Relaxed crystal structures

Zn5TeSe4 (R3m), relaxed in r2SCAN:
{"group": "R3m", "cell": {"a": 4.072, "c": 49.837}, "sites": [["Zn", "3a", 0, 0, 0], ["Zn", "3a", 0, 0, 0.2037], ["Zn", "3a", 0, 0, 0.407], ["Zn", "3a", 0, 0, 0.602], ["Zn", "3a", 0, 0, 0.8055], ["Se", "3a", 0, 0, 0.1544], ["Se", "3a", 0, 0, 0.5527], ["Se", "3a", 0, 0, 0.7562], ["Se", "3a", 0, 0, 0.951], ["Te", "3a", 0, 0, 0.3541]]}

Zn5TeSe4 (I-4), relaxed in LDA:
{"group": "I-4", "cell": {"a": 8.933, "c": 5.653}, "sites": [["Te", "2a", 0, 0, 0], ["Se", "8g", 0.1963, 0.4005, 0.0007], ["Zn", "8g", 0.1052, 0.2082, 0.2656], ["Zn", "2d", 0, 0.5, 0.75]]}

Cd5TeSe4 (R3m), relaxed in r2SCAN:
{"group": "R3m", "cell": {"a": 4.394, "c": 53.814}, "sites": [["Cd", "3a", 0, 0, 0], ["Cd", "3a", 0, 0, 0.2036], ["Cd", "3a", 0, 0, 0.4069], ["Cd", "3a", 0, 0, 0.6019], ["Cd", "3a", 0, 0, 0.8053], ["Se", "3a", 0, 0, 0.1543], ["Se", "3a", 0, 0, 0.5526], ["Se", "3a", 0, 0, 0.756], ["Se", "3a", 0, 0, 0.9509], ["Te", "3a", 0, 0, 0.3543]]}
